Relaxed structures: P4/mmm MnIr(101) on Pnma YAlO3(110)

2 cells of MnIr(101) on 1 of YAlO3(110), with [1-1-1] along [001]; the film is strained by −0.5% and −4.4% in the plane and +2.7% along its normal. The learned potential PET-MAD placed the film on the substrate, for up to three pairs of terminations. DFT then relaxed up to 6 Å on each side of the interface, with the rest of the substrate held and the rest of the film rigid, and the same atoms of each slab alone.

The interface (18 Al, 24 Ir, 24 Mn, 54 O and 18 Y atoms), relaxed in r2SCAN+rVV10:
138
Lattice="5.168 0 0 0 9.0734 0 0 0 46.08" pbc="T T F"
O 2.383 8.734 6.675
Y 2.731 1.771 6.889
O 4.943 1.735 7.064
O 3.487 3.882 7.298
Al 5.025 3.294 8.08
Al 2.568 7.864 8.125
O 1.556 2.393 8.69
Y 0.11 0.488 8.896
O 0.455 4.808 8.888
O 3.579 6.697 8.971
O 1.068 7.543 9.027
O 3.066 0.243 9.145
Y 2.64 4.615 9.178
O 4.135 2.613 9.528
Al 5.162 6.291 9.95
Al 2.603 1.785 10.196
O 1.098 0.877 10.847
Y 2.532 7.928 11.019
O 2.157 3.34 11.117
O 4.089 5.165 11.139
O 1.492 5.938 11.172
O 4.741 7.755 11.244
Y 5.124 3.164 11.447
O 3.651 1.126 11.605
Al 2.584 4.784 12.228
Al 5.166 0.235 12.264
O 1.518 8.413 12.964
Y 0.061 6.433 13.114
O 0.429 1.8 13.248
O 3.65 3.608 13.335
O 1.066 4.398 13.341
O 3.013 6.207 13.428
Y 2.645 1.573 13.562
O 4.102 8.667 13.712
Al 0 3.227 14.414
Al 2.584 7.763 14.414
O 1.066 6.86 15.116
Y 2.523 4.88 15.266
O 2.155 0.247 15.4
O 4.102 2.055 15.488
O 1.518 2.846 15.493
O 4.739 4.654 15.581
Y 5.107 0.02 15.715
O 3.65 7.114 15.865
Al 2.584 1.674 16.567
Al 0 6.211 16.567
O 1.518 5.307 17.269
Y 0.061 3.328 17.419
O 3.65 0.502 17.64
O 1.066 1.293 17.645
O 0.429 7.768 17.553
O 3.013 3.101 17.733
Y 2.645 7.541 17.867
O 4.102 5.562 18.017
Al 0 0.121 18.719
Al 2.584 4.658 18.719
O 1.066 3.755 19.421
Y 2.523 1.775 19.571
O 2.155 6.215 19.705
O 4.102 8.023 19.793
O 1.518 8.814 19.798
O 4.739 1.548 19.886
Y 5.107 5.989 20.02
O 3.65 4.009 20.17
Al 5.165 3.125 20.861
Al 2.577 7.63 20.869
O 1.511 2.285 21.583
Y 0.041 0.173 21.736
O 3.001 0.007 21.909
O 0.438 4.679 21.875
O 3.66 6.483 21.99
O 1.059 7.266 21.995
Y 2.651 4.477 22.148
O 4.039 2.484 22.27
Al 2.587 1.505 22.867
Al 0 6.066 23.21
O 1.126 0.733 23.616
Y 2.485 7.825 23.858
O 4.16 4.741 24.088
O 1.645 5.728 24.089
O 3.62 0.849 24.245
Y 5.084 2.609 24.223
O 2.146 3.094 24.336
O 4.658 7.462 24.357
Al 2.665 4.676 25.036
Al 5.065 8.512 25.791
Y 2.371 1.342 25.94
O 1.681 8.297 25.928
O 0.119 1.383 26.098
O 2.906 4.494 26.738
Mn 1.601 8.164 28.022
Mn 0.185 1.412 28.103
Mn 4.071 3.69 28.208
Mn 2.808 5.923 28.183
Ir 4.149 8.197 28.182
Ir 1.474 3.656 28.333
Ir 0.229 5.959 28.399
Ir 2.832 1.394 28.523
Ir 0.045 2.797 30.38
Ir 2.645 7.339 30.411
Ir 1.351 0.523 30.477
Mn 3.974 0.5 30.546
Mn 1.354 5.086 30.503
Ir 3.94 5.082 30.491
Mn 0.074 7.357 30.48
Mn 2.628 2.84 30.565
Mn 1.265 1.997 32.656
Ir 3.861 1.998 32.69
Ir 2.574 4.275 32.698
Mn 5.152 4.255 32.66
Ir 1.273 6.532 32.687
Mn 3.855 6.543 32.657
Mn 2.566 8.796 32.661
Ir 5.157 8.801 32.694
Ir 2.478 1.182 34.868
Mn 5.062 1.182 34.868
Ir 1.186 3.45 34.868
Mn 3.77 3.45 34.868
Mn 2.478 5.719 34.868
Ir 5.062 5.719 34.868
Mn 1.186 7.987 34.868
Ir 3.77 7.987 34.868
Ir 1.063 0.354 37.1
Mn 3.647 0.354 37.1
Mn 2.355 2.622 37.1
Ir 4.939 2.622 37.1
Mn 1.063 4.89 37.1
Ir 3.647 4.89 37.1
Ir 2.355 7.159 37.1
Mn 4.939 7.159 37.1
Mn 0.94 1.794 39.333
Ir 3.524 1.794 39.333
Ir 2.232 4.062 39.333
Mn 4.816 4.062 39.333
Ir 0.94 6.331 39.333
Mn 3.524 6.331 39.333
Mn 2.232 8.599 39.333
Ir 4.816 8.599 39.333

The strained slab of P4/mmm MnIr(101) alone (24 Ir and 24 Mn atoms), relaxed in r2SCAN+rVV10:
48
Lattice="5.168 0 0 0 9.0734 0 0 0 25.6" pbc="T T F"
Mn 0.206 1.426 7.25
Mn 4.082 3.694 7.25
Mn 2.79 5.963 7.25
Mn 1.498 8.231 7.25
Ir 2.799 1.431 7.391
Ir 1.507 3.7 7.391
Ir 0.215 5.968 7.391
Ir 4.091 8.236 7.391
Ir 1.412 0.607 9.543
Mn 4 0.609 9.53
Ir 0.12 2.876 9.543
Mn 2.708 2.877 9.53
Mn 1.416 5.146 9.53
Ir 3.996 5.144 9.543
Mn 0.124 7.414 9.53
Ir 2.704 7.412 9.543
Mn 1.321 2.059 11.723
Ir 3.903 2.059 11.732
Mn 0.029 4.328 11.723
Ir 2.611 4.327 11.732
Ir 1.319 6.596 11.732
Mn 3.905 6.596 11.723
Ir 0.027 8.864 11.732
Mn 2.613 8.864 11.723
Ir 2.504 1.233 13.916
Mn 5.088 1.233 13.916
Ir 1.212 3.501 13.916
Mn 3.796 3.501 13.916
Mn 2.504 5.77 13.916
Ir 5.088 5.77 13.916
Mn 1.212 8.038 13.916
Ir 3.796 8.038 13.916
Ir 1.089 0.405 16.148
Mn 3.673 0.405 16.148
Mn 2.381 2.673 16.148
Ir 4.965 2.673 16.148
Mn 1.089 4.942 16.148
Ir 3.673 4.942 16.148
Ir 2.381 7.21 16.148
Mn 4.965 7.21 16.148
Mn 0.966 1.845 18.381
Ir 3.55 1.845 18.381
Ir 2.258 4.114 18.381
Mn 4.842 4.114 18.381
Ir 0.966 6.382 18.381
Mn 3.55 6.382 18.381
Mn 2.258 8.65 18.381
Ir 4.842 8.65 18.381

The interface (18 Al, 24 Ir, 24 Mn, 54 O and 18 Y atoms), relaxed in r2SCAN+rVV10:
138
Lattice="5.168 0 0 0 9.0734 0 0 0 46.08" pbc="T T F"
O 2.146 6.541 6.761
O 4.183 4.306 6.998
Y 0.045 6.351 6.971
O 4.309 8.33 6.977
Al 2.788 7.779 7.854
Al 0.048 3.441 8.076
O 1.379 2.341 8.318
Y 0.005 0.426 8.643
O 0.608 4.949 8.847
Y 2.775 4.698 8.881
O 1.109 7.567 8.921
O 2.961 0.229 8.963
O 3.736 6.667 8.956
O 4.057 2.684 9.205
Al 2.515 1.803 9.883
Al 0.07 6.343 10.008
O 1.034 0.924 10.657
O 2.125 3.394 10.826
Y 2.522 8.016 10.833
O 4.142 5.136 11.023
O 1.532 6.013 11.102
O 4.735 7.771 11.143
Y 5.091 3.11 11.291
O 3.626 1.167 11.397
Al 5.161 0.245 12.107
Al 2.582 4.793 12.056
O 1.518 8.413 12.812
Y 0.061 6.433 12.962
O 0.429 1.8 13.096
O 3.65 3.608 13.184
O 1.066 4.398 13.189
O 3.013 6.207 13.277
Y 2.645 1.573 13.411
O 4.102 8.667 13.561
Al 0 3.227 14.263
Al 2.584 7.763 14.263
O 1.066 6.86 14.965
Y 2.523 4.88 15.115
O 2.155 0.247 15.249
O 4.102 2.055 15.336
O 1.518 2.846 15.341
O 4.739 4.654 15.429
Y 5.107 0.02 15.563
O 3.65 7.114 15.713
Al 2.584 1.674 16.415
Al 0 6.211 16.415
O 1.518 5.307 17.117
Y 0.061 3.328 17.267
O 0.429 7.768 17.401
O 3.65 0.502 17.489
O 1.066 1.293 17.494
O 3.013 3.101 17.582
Y 2.645 7.541 17.715
O 4.102 5.562 17.866
Al 0 0.121 18.568
Al 2.584 4.658 18.568
O 1.066 3.755 19.27
Y 2.523 1.775 19.42
O 2.155 6.215 19.554
O 4.102 8.023 19.641
O 1.518 8.814 19.646
O 4.739 1.548 19.734
Y 5.107 5.989 19.868
O 3.65 4.009 20.018
Al 0.008 3.103 20.724
Al 2.581 7.638 20.749
O 1.54 2.189 21.435
Y 0.069 0.249 21.571
O 0.427 4.662 21.678
O 3.634 6.436 21.776
O 1.033 7.291 21.804
Y 2.643 4.403 21.986
O 3.018 9.047 21.957
O 4.143 2.436 22.183
Al 5.131 6.076 22.822
Al 2.65 1.543 22.945
O 1.101 0.679 23.661
O 2.199 3.107 23.839
O 1.486 5.728 23.835
Y 2.454 7.755 23.847
O 4.086 4.818 23.941
O 4.631 7.49 24.02
Y 5.154 2.827 24.236
O 3.774 0.945 24.399
Al 2.432 4.592 24.916
Al 5.129 8.999 24.907
Y 0.014 6.065 25.779
O 1.232 8.098 25.757
O 0.961 4.045 25.86
O 2.971 5.88 26.026
Mn 1.408 8.397 27.73
Mn 0.162 1.585 28.041
Mn 2.728 6.124 27.956
Ir 2.739 1.576 28.148
Mn 4.017 3.828 28.128
Ir 1.424 3.868 28.069
Ir 4.015 8.416 28.127
Ir 0.125 6.157 28.398
Ir 0.296 0.155 30.277
Mn 2.856 0.163 30.31
Mn 1.561 2.431 30.264
Ir 4.148 2.416 30.324
Ir 2.856 4.703 30.274
Ir 1.605 6.982 30.343
Mn 0.285 4.649 30.378
Mn 4.131 7 30.406
Ir 1.66 0.973 32.507
Mn 4.249 0.958 32.5
Ir 0.357 3.23 32.523
Mn 2.942 3.242 32.5
Mn 1.657 5.51 32.507
Ir 4.235 5.504 32.532
Mn 0.366 7.782 32.518
Ir 2.945 7.78 32.548
Mn 0.458 1.789 34.709
Ir 3.042 1.789 34.709
Ir 1.75 4.058 34.709
Mn 4.334 4.058 34.709
Ir 0.458 6.326 34.709
Mn 3.042 6.326 34.709
Mn 1.75 8.595 34.709
Ir 4.334 8.595 34.709
Ir 0.581 0.349 36.941
Mn 3.165 0.349 36.941
Mn 1.873 2.618 36.941
Ir 4.457 2.618 36.941
Mn 0.581 4.886 36.941
Ir 3.165 4.886 36.941
Ir 1.873 7.154 36.941
Mn 4.457 7.154 36.941
Ir 1.996 1.177 39.173
Mn 4.58 1.177 39.173
Ir 0.704 3.446 39.173
Mn 3.288 3.446 39.173
Mn 1.996 5.714 39.173
Ir 4.58 5.714 39.173
Mn 0.704 7.982 39.173
Ir 3.288 7.982 39.173
